Relaxed crystal structures

TaPd3Pt4 (I4/mmm), relaxed in r2SCAN:
{"group": "I4/mmm", "cell": {"a": 3.951, "c": 15.695}, "sites": [["Ta", "2a", 0, 0, 0], ["Pd", "2b", 0, 0, 0.5], ["Pd", "4e", 0, 0, 0.2525], ["Pt", "8g", 0, 0.5, 0.1208]]}

PdPtHg2 (P4/mmm), relaxed in r2SCAN:
{"group": "P4/mmm", "cell": {"a": 4.286, "c": 3.82}, "sites": [["Pd", "1a", 0, 0, 0], ["Pt", "1c", 0.5, 0.5, 0], ["Hg", "2e", 0, 0.5, 0.5]]}

PdPtAu (P-3m1), relaxed in r2SCAN:
{"group": "P-3m1", "cell": {"a": 2.807, "c": 13.958}, "sites": [["Pt", "2d", "1/3", "2/3", 0.0819], ["Pd", "2c", 0, 0, 0.2428], ["Au", "2d", "1/3", "2/3", 0.5898]]}

PdPtAg (P-3m1), relaxed in r2SCAN:
{"group": "P-3m1", "cell": {"a": 2.789, "c": 13.963}, "sites": [["Pt", "2d", "1/3", "2/3", 0.083], ["Pd", "2c", 0, 0, 0.246], ["Ag", "2d", "1/3", "2/3", 0.5874]]}

PdPtAu (P4/nmm), relaxed in r2SCAN:
{"group": "P4/nmm", "origin": 2, "cell": {"a": 2.811, "c": 12.074}, "sites": [["Pt", "2c", 0.25, 0.25, 0.0801], ["Pd", "2c", 0.25, 0.25, 0.7594], ["Au", "2c", 0.25, 0.25, 0.4097]]}

PdPt2Au2 (Pmmn), relaxed in r2SCAN:
{"group": "Pmmn", "origin": 2, "cell": {"a": 2.825, "b": 3.914, "c": 14.547}, "sites": [["Pt", "2a", 0.25, 0.25, 0.0482], ["Pt", "2a", 0.25, 0.25, 0.8568], ["Pd", "2a", 0.25, 0.25, 0.2392], ["Au", "2a", 0.25, 0.25, 0.6611], ["Au", "2a", 0.25, 0.25, 0.4455]]}

Pd2Pt4Au3 (Immm), relaxed in r2SCAN:
{"group": "Immm", "cell": {"a": 2.816, "b": 3.943, "c": 25.789}, "sites": [["Au", "2a", 0, 0, 0], ["Au", "4i", 0, 0, 0.4405], ["Pd", "4i", 0, 0, 0.1155], ["Pt", "4i", 0, 0, 0.3305], ["Pt", "4i", 0, 0, 0.223]]}

PdPt2Au2 (C2/m), relaxed in r2SCAN:
{"group": "C2/m", "cell": {"a": 9.353, "b": 2.814, "c": 12.466, "beta": 101.61}, "sites": [["Pt", "4i", 0.1549, 0, 0.0483], ["Pt", "4i", 0.4581, 0, 0.142], ["Pd", "4i", 0.7581, 0, 0.2408], ["Au", "4i", 0.0551, 0, 0.3411], ["Au", "4i", 0.351, 0, 0.4457]]}

Pd2Pt4Au3 (C2/m), relaxed in r2SCAN:
{"group": "C2/m", "cell": {"a": 8.92, "b": 3.958, "c": 16.596, "beta": 102.2}, "sites": [["Pt", "4i", 0.8639, 0, 0.0263], ["Pt", "4i", 0.5908, 0, 0.0808], ["Pt", "4i", 0.3135, 0, 0.1339], ["Pt", "4i", 0.0331, 0, 0.1861], ["Pd", "4i", 0.755, 0, 0.2413], ["Pd", "4i", 0.4754, 0, 0.2959], ["Au", "4i", 0.1955, 0, 0.3515], ["Au", "4i", 0.9171, 0, 0.4096], ["Au", "4i", 0.6384, 0, 0.4695]]}

Pd3Pt5Au4 (P-1), relaxed in PBEsol:
{"group": "P-1", "cell": {"a": 4.831, "b": 4.829, "c": 16.222, "alpha": 87.14, "beta": 90.16, "gamma": 80.29}, "sites": [["Pt", "2i", 0.2281, 0.1231, 0.0203], ["Pt", "2i", 0.6827, 0.3707, 0.0608], ["Pt", "2i", 0.1381, 0.6171, 0.1016], ["Pt", "2i", 0.5956, 0.8646, 0.142], ["Pt", "2i", 0.0557, 0.1124, 0.1811], ["Pd", "2i", 0.5132, 0.3634, 0.222], ["Pd", "2i", 0.9723, 0.6146, 0.2625], ["Pd", "2i", 0.432, 0.8654, 0.3042], ["Au", "2i", 0.8923, 0.1153, 0.3455], ["Au", "2i", 0.3512, 0.3704, 0.3883], ["Au", "2i", 0.81, 0.6215, 0.4326], ["Au", "2i", 0.2709, 0.8738, 0.4771]]}

Pd3Pt5Au4 (P-1), relaxed in r2SCAN:
{"group": "P-1", "cell": {"a": 4.872, "b": 4.86, "c": 16.384, "alpha": 87.16, "beta": 90.21, "gamma": 80.23}, "sites": [["Pt", "2i", 0.2279, 0.1227, 0.0203], ["Pt", "2i", 0.6814, 0.3704, 0.0604], ["Pt", "2i", 0.1361, 0.6162, 0.1011], ["Pt", "2i", 0.5936, 0.8634, 0.141], ["Pt", "2i", 0.0537, 0.1112, 0.1799], ["Pd", "2i", 0.5111, 0.362, 0.2211], ["Pd", "2i", 0.9699, 0.614, 0.2615], ["Pd", "2i", 0.4297, 0.8654, 0.3034], ["Au", "2i", 0.8909, 0.115, 0.3444], ["Au", "2i", 0.3503, 0.3705, 0.3875], ["Au", "2i", 0.8095, 0.6216, 0.4319], ["Au", "2i", 0.2707, 0.8738, 0.4768]]}

Pd3Pt5Au4 (P4/mmm), relaxed in r2SCAN:
{"group": "P4/mmm", "cell": {"a": 3.968, "c": 12.125}, "sites": [["Pd", "1a", 0, 0, 0], ["Pt", "1c", 0.5, 0.5, 0], ["Pt", "4i", 0, 0.5, 0.1588], ["Pd", "2g", 0, 0, 0.3263], ["Au", "2h", 0.5, 0.5, 0.3259], ["Au", "2e", 0, 0.5, 0.5]]}

Pd3Pt5Au4 (Pmmm), relaxed in r2SCAN:
{"group": "Pmmm", "cell": {"a": 2.83, "b": 3.938, "c": 17.113}, "sites": [["Pd", "1a", 0, 0, 0], ["Au", "2t", 0.5, 0.5, 0.0845], ["Au", "2q", 0, 0, 0.1728], ["Pd", "2t", 0.5, 0.5, 0.2571], ["Pt", "2q", 0, 0, 0.3385], ["Pt", "2t", 0.5, 0.5, 0.4185], ["Pt", "1c", 0, 0, 0.5]]}
